Relaxed surfaces of PbGe2I6 (R-3m)

Miller indices refer to the conventional cell with roughly a = 4.4 Å, c = 66.7 Å. A slab's termination, or an adsorbate's site, needn't be the most stable one. Unless it was free, the lattice is the bulk crystal's, which may come from another functional.

A (0001) slab (2 Ge, 6 I and 1 Pb atoms), relaxed in r2SCAN+rVV10 with the first 3 atoms held:
9
Lattice="4.3136 0 0 -2.1568 3.7357 0 0 0 32.0345" pbc="T T F"
I 0 2.49 14.624
Ge 0 0 16.332
I 2.157 1.245 18.04
I 0 0 7.217
Pb 0 2.49 9.232
I 2.157 1.245 11.25
I 0 2.49 21.402
Ge 0 0 23.116
I 2.157 1.245 24.825

A (0 1 -1 14) slab (8 Ge, 24 I and 4 Pb atoms), relaxed in r2SCAN+rVV10:
36
Lattice="4.3136 0 0 0 27.2882 0 0 0 27.5357" pbc="T T F"
I 0 14.787 6.833
I 0 4.42 8.839
Pb 2.157 15.354 8.962
Ge 2.157 6.758 9.138
I 0 8.686 9.114
I 2.157 12.414 9.844
I 0 21.793 9.944
Ge 2.157 24.118 10.316
I 0 26.05 10.414
I 0 16.1 11.409
I 2.157 2.159 11.588
Ge 0 4.162 11.621
I 2.157 6.427 11.871
Pb 0 13.073 12.219
I 2.157 19.456 12.669
Ge 0 21.45 12.735
I 2.157 23.711 13.029
I 0 9.883 13.053
I 2.157 13.668 14.483
I 0 27.128 14.507
Ge 2.157 2.101 14.801
I 0 4.095 14.866
Pb 2.157 10.478 15.317
I 0 17.124 15.665
Ge 2.157 19.389 15.915
I 0 21.392 15.947
I 2.157 7.451 16.127
I 2.157 24.789 17.122
Ge 0 26.721 17.22
I 2.157 1.758 17.592
I 0 11.137 17.691
I 2.157 14.865 18.421
Ge 0 16.793 18.398
Pb 0 8.197 18.574
I 2.157 19.131 18.697
I 2.157 8.764 20.703

A (0 1 -1 11) slab (8 Ge, 24 I and 4 Pb atoms), relaxed in r2SCAN+rVV10:
36
Lattice="4.3136 0 0 2.1568 25.0669 0 0 0 28.0966" pbc="T T F"
I 4.313 16.058 6.823
Pb 2.157 16.864 8.874
I 2.157 2.406 9.034
Ge 4.314 0.497 9.248
I 4.314 23.203 9.208
I 4.313 10.276 9.722
I 4.313 6.005 9.875
Ge 2.156 8.359 9.93
I 2.157 14.043 10.082
I 4.313 17.873 11.224
I 4.314 0.484 12.006
Ge 4.314 23.266 12.021
I 2.157 21.283 12.217
Pb 4.313 14.958 12.37
Ge 4.313 6.048 12.677
I 2.156 8.316 12.685
I 2.156 4.051 12.898
I 4.314 11.874 13.543
I 2.157 15.805 14.554
I 4.314 23.628 15.199
I 4.314 19.363 15.412
Ge 2.157 21.632 15.42
Pb 2.157 12.722 15.727
I 4.313 6.396 15.879
I 4.313 2.128 16.091
Ge 2.156 4.413 16.076
I 2.157 9.806 16.872
I 4.314 13.636 18.015
Ge 4.314 19.32 18.166
I 2.157 21.674 18.221
I 2.157 17.403 18.374
Ge 4.313 2.115 18.848
I 2.156 4.476 18.889
I 2.156 0.207 19.063
Pb 4.314 10.815 19.223
I 2.157 11.621 21.273

A (1 0 -1 10) slab (8 Ge, 24 I and 4 Pb atoms), relaxed in r2SCAN+rVV10:
36
Lattice="4.3136 0 0 0 24.4088 0 0 0 30.9084" pbc="T T F"
I 0 19.691 7.621
Ge 2.157 18.871 9.358
I 0 4.473 10.095
I 0 8.672 10.093
Pb 2.157 10.869 10.314
I 0 13.419 10.509
I 2.157 21.246 10.751
I 0 17.689 11.389
Ge 2.157 3.866 11.911
Ge 0 20.163 12.728
I 2.157 6.351 13.109
I 2.157 10.609 13.367
Pb 0 13.063 13.634
I 0 23.155 13.854
I 0 2.837 14.024
I 2.157 15.358 14.044
I 2.157 19.433 14.607
Ge 0 5.385 15.152
Ge 2.157 22.469 15.756
I 0 8.421 16.301
I 2.157 0.608 16.884
I 0 12.496 16.865
I 2.157 4.699 17.054
Pb 2.157 14.791 17.275
I 0 17.245 17.542
I 0 21.502 17.8
Ge 2.157 7.691 18.181
Ge 0 23.988 18.998
I 2.157 10.165 19.519
I 0 6.608 20.158
I 2.157 14.435 20.4
Pb 0 16.984 20.594
I 2.157 19.182 20.815
I 2.157 23.381 20.813
Ge 0 8.983 21.55
I 2.157 8.163 23.288
